Relaxed crystal structures

Sr2Zn3(PO4)2(TeO3)2 (P21/c), relaxed in r2SCANh:
{"group": "P2_1/c", "cell": {"a": 5.226, "b": 7.814, "c": 15.286, "beta": 90.88}, "sites": [["Sr", "4e", 0.4996, 0.0486, 0.7985], ["Zn", "2a", 0, 0, 0], ["Zn", "4e", 0.0114, 0.1128, 0.3826], ["P", "4e", 0.0472, 0.2386, 0.1934], ["Te", "4e", 0.49, 0.2285, 0.5087], ["O", "4e", 0.1127, 0.1094, 0.1217], ["O", "4e", 0.1582, 0.0847, 0.6699], ["O", "4e", 0.2036, 0.1843, 0.2766], ["O", "4e", 0.2376, 0.7423, 0.2881], ["O", "4e", 0.2473, 0.7362, 0.5724], ["O", "4e", 0.2935, 0.0493, 0.4594], ["O", "4e", 0.295, 0.1032, 0.9471]]}

Zn3V2O8 (Cmce), relaxed in r2SCANh:
{"group": "Cmce", "cell": {"a": 6.045, "b": 11.509, "c": 8.228}, "sites": [["Zn", "4a", 0, 0, 0], ["Zn", "8e", 0.25, 0.1362, 0.25], ["V", "8f", 0, 0.1222, 0.6202], ["O", "8f", 0, 0.0007, 0.7545], ["O", "8f", 0, 0.2504, 0.2272], ["O", "16g", 0.2273, 0.1182, 0.5017]]}

MgZn4O5 (P3m1), relaxed in r2SCANh:
{"group": "P3m1", "cell": {"a": 3.24, "c": 25.825}, "sites": [["Mg", "1a", 0, 0, 0], ["Mg", "1a", 0, 0, 0.1992], ["Zn", "1a", 0, 0, 0.3981], ["Zn", "1a", 0, 0, 0.5986], ["Zn", "1a", 0, 0, 0.7991], ["Zn", "1b", "1/3", "2/3", 0.0984], ["Zn", "1b", "1/3", "2/3", 0.2978], ["Zn", "1b", "1/3", "2/3", 0.4984], ["Zn", "1b", "1/3", "2/3", 0.6989], ["Zn", "1b", "1/3", "2/3", 0.8993], ["O", "1a", 0, 0, 0.1228], ["O", "1a", 0, 0, 0.3215], ["O", "1a", 0, 0, 0.522], ["O", "1a", 0, 0, 0.7225], ["O", "1a", 0, 0, 0.9236], ["O", "1b", "1/3", "2/3", 0.0221], ["O", "1b", "1/3", "2/3", 0.2214], ["O", "1b", "1/3", "2/3", 0.4217], ["O", "1b", "1/3", "2/3", 0.6222], ["O", "1b", "1/3", "2/3", 0.8227]]}

MgZn4O5 (Cmc21), relaxed in r2SCANh:
{"group": "Cmc2_1", "cell": {"a": 16.182, "b": 5.604, "c": 5.179}, "sites": [["Mg", "4a", 0, 0.3326, 0], ["Zn", "8b", 0.2001, 0.3322, -0.0033], ["Zn", "8b", 0.3999, 0.334, -0.0016], ["O", "4a", 0, 0.3352, 0.3801], ["O", "8b", 0.1999, 0.3337, 0.3788], ["O", "8b", 0.4004, 0.3327, 0.3805]]}
